Relaxed structures from a DFT study of O3 adsorbed on fluorinated monoclinic HfO2(-111), with 18.3 F per nm²

They can include metastable forms and reference structures, such as a clean host or a free molecule. Learned potentials proposed many of the starting structures, and made any amorphous part.

A slab (F48Hf36O51), relaxed in r2SCAN+rVV10 with the first 48 atoms held:
135
Lattice="11.8704 0 0 -4.9449 11.0328 0 0 0 28" pbc="T T F"
F 9.338 1.95 5.002
F 3.736 5.632 5
F -1.868 9.308 5
F 6.496 1.331 5.55
F 0.893 5.012 5.549
F 7.156 8.689 5.55
F 2.478 2.905 5.79
F 8.741 6.584 5.793
F 3.136 10.257 5.793
F -0.059 2.375 5.91
F 6.208 6.051 5.912
F 0.603 9.726 5.913
F 7.902 3.656 6.112
F 2.297 7.333 6.113
F -3.308 11.009 6.113
F 10.588 0.273 6.436
F 4.982 3.952 6.436
F -0.624 7.63 6.437
O 4.238 0.622 6.831
Hf 9.644 2.478 6.787
O -1.368 4.301 6.831
Hf 4.039 6.155 6.787
O 4.898 7.978 6.832
Hf -1.566 9.832 6.787
Hf 6.326 0.195 7.047
Hf 0.721 3.875 7.045
Hf 6.986 7.552 7.046
Hf 3.796 2.488 7.232
Hf -1.809 6.166 7.234
Hf 4.457 9.844 7.234
F 8.348 0.873 7.5
F 2.743 4.551 7.499
F -2.862 8.229 7.502
Hf 0.484 0.349 7.714
Hf 6.749 4.027 7.713
Hf 1.143 7.705 7.713
F 1.806 2.053 7.871
O 5.873 2.157 7.941
F 8.072 5.729 7.873
O 0.267 5.835 7.941
F 2.467 9.407 7.875
O 6.533 9.512 7.942
O -0.677 2.062 8.205
O 5.588 5.74 8.205
O -0.017 9.419 8.206
O 8.494 3.226 8.455
O 2.889 6.904 8.455
O -2.716 10.583 8.455
O 3.811 2.913 9.183
O -1.791 6.588 9.17
O 4.471 10.274 9.168
O 6.596 0.21 9.485
O 1.006 3.881 9.496
O 7.259 7.553 9.469
O 0.212 0.254 9.815
O 6.475 3.929 9.818
O 0.873 7.602 9.816
Hf 5.496 1.98 10.11
Hf -0.099 5.648 10.092
Hf 6.162 9.326 10.084
O 4.208 0.421 10.285
Hf -0.288 2.315 10.297
O -1.394 4.098 10.264
Hf 5.974 5.99 10.293
O 4.867 7.775 10.257
Hf 0.369 9.669 10.294
O 9.636 1.687 10.537
Hf 8.531 3.47 10.513
O 4.028 5.362 10.538
Hf 2.927 7.15 10.508
O -1.578 9.035 10.525
Hf -2.684 10.816 10.51
Hf 8.346 0.135 10.712
Hf 2.754 3.802 10.746
Hf -2.866 7.485 10.708
O 1.772 1.844 10.993
O 8.03 5.53 10.981
O 2.418 9.21 10.98
O 7.25 1.91 11.337
O -3.975 9.25 11.317
O 1.647 5.576 11.352
O -1.171 6.542 11.634
O 5.088 10.211 11.632
O 4.431 2.862 11.689
O -0.252 2.572 12.346
O 6.015 6.261 12.342
O 0.395 9.907 12.349
O 8.908 3.727 12.613
O 3.309 7.415 12.599
O -2.336 11.012 12.603
O -3.231 7.311 12.848
O 3.034 10.976 12.847
F 0.154 0.057 12.928
O 2.364 3.609 12.901
F 6.429 3.754 12.946
F 0.833 7.413 12.934
Hf 1.486 1.743 13.071
Hf 7.761 5.451 13.073
Hf 2.152 9.123 13.079
F 5.539 1.203 13.325
F -0.111 4.915 13.322
F 6.162 8.585 13.316
Hf -1.164 6.97 13.577
Hf 5.102 10.638 13.571
Hf 4.467 3.289 13.656
Hf 1.927 5.598 13.713
Hf -3.676 9.275 13.744
Hf 7.553 1.907 13.754
O 9.645 1.482 13.931
O 4.011 5.176 13.896
Hf -1.396 3.314 14.043
Hf 4.862 6.998 14.023
O -1.594 8.835 13.981
Hf -0.743 10.656 14.027
F 3.289 1.717 14.265
F -2.361 5.512 14.376
F 3.912 9.175 14.375
F 0.362 2.143 14.69
F 6.61 5.813 14.682
F 1.008 9.491 14.689
F 8.387 3.363 14.932
F 2.724 7.059 14.9
F -2.9 10.745 14.921
F 5.921 2.824 15.003
F 0.142 6.598 15.024
F 6.428 10.237 15.014
F 7.451 0.731 15.241
F 8.022 8.125 15.239
F 1.706 4.53 15.26
F 4.531 0.168 15.81
F -1.061 3.846 15.823
F 5.169 7.498 15.82
O 3.66 3.218 16.125
O 4.908 4.866 16.747
O 4.141 3.941 17.058

A slab (F48Hf36O51), relaxed in r2SCAN+rVV10 with the first 48 atoms held:
135
Lattice="11.8704 0 0 -4.9449 11.0328 0 0 0 28" pbc="T T F"
F 9.338 1.95 5.002
F 3.736 5.632 5
F -1.868 9.308 5
F 6.496 1.331 5.55
F 0.893 5.012 5.549
F 7.156 8.689 5.55
F 2.478 2.905 5.79
F 8.741 6.584 5.793
F 3.136 10.257 5.793
F -0.059 2.375 5.91
F 6.208 6.051 5.912
F 0.603 9.726 5.913
F 7.902 3.656 6.112
F 2.297 7.333 6.113
F -3.308 11.009 6.113
F 10.588 0.273 6.436
F 4.982 3.952 6.436
F -0.624 7.63 6.437
O 4.238 0.622 6.831
Hf 9.644 2.478 6.787
O -1.368 4.301 6.831
Hf 4.039 6.155 6.787
O 4.898 7.978 6.832
Hf -1.566 9.832 6.787
Hf 6.326 0.195 7.047
Hf 0.721 3.875 7.045
Hf 6.986 7.552 7.046
Hf 3.796 2.488 7.232
Hf -1.809 6.166 7.234
Hf 4.457 9.844 7.234
F 8.348 0.873 7.5
F 2.743 4.551 7.499
F -2.862 8.229 7.502
Hf 0.484 0.349 7.714
Hf 6.749 4.027 7.713
Hf 1.143 7.705 7.713
F 1.806 2.053 7.871
O 5.873 2.157 7.941
F 8.072 5.729 7.873
O 0.267 5.835 7.941
F 2.467 9.407 7.875
O 6.533 9.512 7.942
O -0.677 2.062 8.205
O 5.588 5.74 8.205
O -0.017 9.419 8.206
O 8.494 3.226 8.455
O 2.889 6.904 8.455
O -2.716 10.583 8.455
O 3.812 2.914 9.182
O -1.792 6.588 9.17
O 4.472 10.274 9.168
O 6.596 0.21 9.484
O 1.005 3.883 9.495
O 7.26 7.554 9.471
O 0.212 0.254 9.815
O 6.475 3.929 9.818
O 0.873 7.602 9.816
Hf 5.496 1.979 10.11
Hf -0.1 5.65 10.093
Hf 6.163 9.326 10.084
O 4.209 0.42 10.282
Hf -0.289 2.316 10.296
O -1.395 4.099 10.265
Hf 5.974 5.99 10.294
O 4.867 7.775 10.253
Hf 0.368 9.669 10.293
O 9.636 1.687 10.537
Hf 8.531 3.471 10.513
O 4.028 5.363 10.54
Hf 2.928 7.151 10.508
O -1.579 9.036 10.524
Hf -2.683 10.817 10.509
Hf 8.346 0.133 10.71
Hf 2.754 3.803 10.743
Hf -2.865 7.485 10.71
O 1.77 1.844 10.988
O 8.028 5.53 10.983
O 2.416 9.21 10.979
O 7.25 1.907 11.337
O -3.973 9.252 11.32
O 1.646 5.578 11.354
O -1.172 6.545 11.633
O 5.091 10.211 11.63
O 4.425 2.856 11.685
O -0.249 2.575 12.346
O 6.016 6.269 12.342
O 0.39 9.899 12.349
O 8.906 3.728 12.613
O 3.31 7.421 12.595
O -2.326 11.025 12.604
O -3.235 7.31 12.85
O 3.035 10.971 12.842
F 0.159 0.056 12.928
O 2.366 3.609 12.894
F 6.426 3.758 12.924
F 0.831 7.408 12.941
Hf 1.489 1.748 13.067
Hf 7.756 5.45 13.076
Hf 2.149 9.12 13.081
F 5.531 1.196 13.313
F -0.122 4.921 13.317
F 6.16 8.587 13.318
Hf -1.17 6.97 13.579
Hf 5.103 10.634 13.569
Hf 7.556 1.903 13.744
Hf 4.473 3.289 13.653
Hf 1.924 5.593 13.706
Hf -3.679 9.275 13.746
O 9.651 1.479 13.918
O 4.009 5.178 13.889
Hf -1.397 3.314 14.043
Hf 4.857 6.999 14.023
O -1.599 8.838 13.98
Hf -0.744 10.657 14.025
F 3.284 1.736 14.289
F -2.368 5.511 14.379
F 3.911 9.174 14.378
F 0.367 2.135 14.691
F 6.589 5.784 14.682
F 1.002 9.499 14.691
F 8.399 3.352 14.93
F 2.71 7.059 14.89
F -2.897 10.746 14.924
F 5.953 2.805 14.974
F 0.12 6.604 15.034
F 6.431 10.238 15.014
F 7.464 0.717 15.227
F 1.658 4.513 15.238
F 8.013 8.12 15.237
F 4.525 0.19 15.811
F -1.058 3.837 15.825
F 5.163 7.482 15.821
O 3.896 3.638 16.057
O 3.219 2.751 16.707
O 3.05 2.955 17.906
